Relaxed crystal structures

Li3La5Ti6Nb2O26 (P2), relaxed in r2SCANh:
{"group": "P2", "cell": {"a": 5.421, "b": 5.436, "c": 17.759, "beta": 98.65}, "sites": [["Li", "1a", 0, 0, 0], ["Li", "1a", 0, 0.4875, 0], ["Li", "1c", 0.5, 0.4645, 0], ["La", "1d", 0.5, 0.2473, 0.5], ["La", "2e", 0.1014, 0.7441, 0.7264], ["La", "2e", 0.4007, 0.2364, 0.2724], ["Ti", "2e", 0.0471, 0.235, 0.6091], ["Ti", "2e", 0.1667, 0.242, 0.8528], ["Ti", "2e", 0.4547, 0.7401, 0.3911], ["Nb", "2e", 0.3322, 0.7412, 0.1467], ["O", "1b", 0, 0.2689, 0.5], ["O", "1d", 0.5, 0.7049, 0.5], ["O", "2e", 0.0963, 0.9966, 0.1668], ["O", "2e", 0.0938, 0.4938, 0.1806], ["O", "2e", 0.1183, 0.2026, 0.7192], ["O", "2e", 0.167, -0.0361, 0.3902], ["O", "2e", 0.2301, 0.4525, 0.3791], ["O", "2e", 0.2006, 0.266, 0.9508], ["O", "2e", 0.2572, 0.7105, 0.045], ["O", "2e", 0.3519, 0.0398, 0.6052], ["O", "2e", 0.2854, 0.5208, 0.6244], ["O", "2e", 0.3967, 0.7759, 0.2793], ["O", "2e", 0.4024, 0.9837, 0.8351], ["O", "2e", 0.4081, 0.4854, 0.8249]]}

Ba2Ti6O11N2 (Cm), relaxed in r2SCANh:
{"group": "Cm", "cell": {"a": 15.198, "b": 3.907, "c": 9.127, "beta": 98.58}, "sites": [["Ba", "2a", 0, 0, 0], ["Ba", "2a", 0.1004, 0, 0.5416], ["Ti", "2a", 0.3033, 0, 0.9862], ["Ti", "2a", 0.3848, 0, 0.3242], ["Ti", "2a", 0.4327, 0, 0.6757], ["Ti", "2a", 0.6762, 0, 0.8669], ["Ti", "2a", 0.7252, 0, 0.1933], ["Ti", "2a", 0.7889, 0, 0.5317], ["O", "2a", 0.2545, 0, 0.1968], ["O", "2a", 0.3126, 0, 0.5247], ["O", "2a", 0.3875, 0, 0.8521], ["O", "2a", 0.4268, 0, 0.1544], ["O", "2a", 0.4793, 0, 0.4704], ["O", "2a", 0.5488, 0, 0.7619], ["O", "2a", 0.6233, 0, 0.064], ["O", "2a", 0.6871, 0, 0.3828], ["O", "2a", 0.7188, 0, 0.6707], ["O", "2a", 0.853, 0, 0.337], ["O", "2a", 0.9141, 0, 0.6499], ["N", "2a", 0.1901, 0, 0.8687], ["N", "2a", 0.7897, 0, 0.0105]]}

Li2Ba6Ti16O39 (C2/m), relaxed in r2SCANh:
{"group": "C2/m", "cell": {"a": 15.176, "b": 11.633, "c": 9.082, "beta": 98.71}, "sites": [["Li", "4i", 0.2328, 0, 0.7625], ["Ba", "4i", 0.4487, 0, 0.2294], ["Ba", "8j", 0.0506, 0.1615, 0.7659], ["Ti", "4i", 0.1219, 0, 0.0833], ["Ti", "4i", 0.1652, 0, 0.443], ["Ti", "8j", 0.1201, 0.3381, 0.0957], ["Ti", "8j", 0.1719, 0.3386, 0.4358], ["Ti", "8j", 0.2422, 0.331, 0.771], ["O", "2a", 0, 0, 0], ["O", "4g", 0, 0.3176, 0], ["O", "4i", 0.0724, 0, 0.2949], ["O", "4i", 0.1174, 0, 0.6036], ["O", "4i", 0.16, 0, 0.914], ["O", "4i", 0.2399, 0, 0.2357], ["O", "4i", 0.2988, 0, 0.5627], ["O", "4i", 0.3854, 0, 0.9065], ["O", "8j", 0.0726, 0.3363, 0.2971], ["O", "8j", 0.1333, 0.3324, 0.6179], ["O", "8j", 0.138, 0.1675, 0.1152], ["O", "8j", 0.1681, 0.3329, 0.9135], ["O", "8j", 0.2013, 0.1674, 0.4287], ["O", "8j", 0.2345, 0.3294, 0.2397]]}

Rb2Ti6O13 (C2/m), relaxed in r2SCANh:
{"group": "C2/m", "cell": {"a": 15.94, "b": 3.801, "c": 9.094, "beta": 100.52}, "sites": [["Rb", "4i", 0.455, 0, 0.2509], ["Ti", "4i", 0.1143, 0, 0.0953], ["Ti", "4i", 0.1743, 0, 0.4376], ["Ti", "4i", 0.2341, 0, 0.7804], ["O", "2a", 0, 0, 0], ["O", "4i", 0.0825, 0, 0.2895], ["O", "4i", 0.1395, 0, 0.6153], ["O", "4i", 0.1697, 0, 0.9171], ["O", "4i", 0.2381, 0, 0.2381], ["O", "4i", 0.2962, 0, 0.5718], ["O", "4i", 0.3587, 0, 0.8902]]}

K2Ti6O13 (C2/m), relaxed in r2SCANh:
{"group": "C2/m", "cell": {"a": 15.593, "b": 3.776, "c": 9.109, "beta": 99.84}, "sites": [["K", "4i", 0.4546, 0, 0.2456], ["Ti", "4i", 0.1145, 0, 0.0964], ["Ti", "4i", 0.171, 0, 0.4376], ["Ti", "4i", 0.2319, 0, 0.7764], ["O", "2a", 0, 0, 0], ["O", "4i", 0.0781, 0, 0.2907], ["O", "4i", 0.1348, 0, 0.6157], ["O", "4i", 0.1669, 0, 0.9154], ["O", "4i", 0.239, 0, 0.2404], ["O", "4i", 0.2964, 0, 0.5716], ["O", "4i", 0.358, 0, 0.8872]]}

Li2Ti6O13 (C2/m), relaxed in r2SCANh:
{"group": "C2/m", "cell": {"a": 15.335, "b": 3.733, "c": 9.135, "beta": 99.51}, "sites": [["Li", "4i", 0.0488, 0, 0.7522], ["Ti", "4i", 0.1149, 0, 0.0938], ["Ti", "4i", 0.1671, 0, 0.4354], ["Ti", "4i", 0.2295, 0, 0.7713], ["O", "2a", 0, 0, 0], ["O", "4i", 0.0738, 0, 0.2879], ["O", "4i", 0.1293, 0, 0.6128], ["O", "4i", 0.1584, 0, 0.9047], ["O", "4i", 0.2387, 0, 0.243], ["O", "4i", 0.2957, 0, 0.5725], ["O", "4i", 0.353, 0, 0.8879]]}
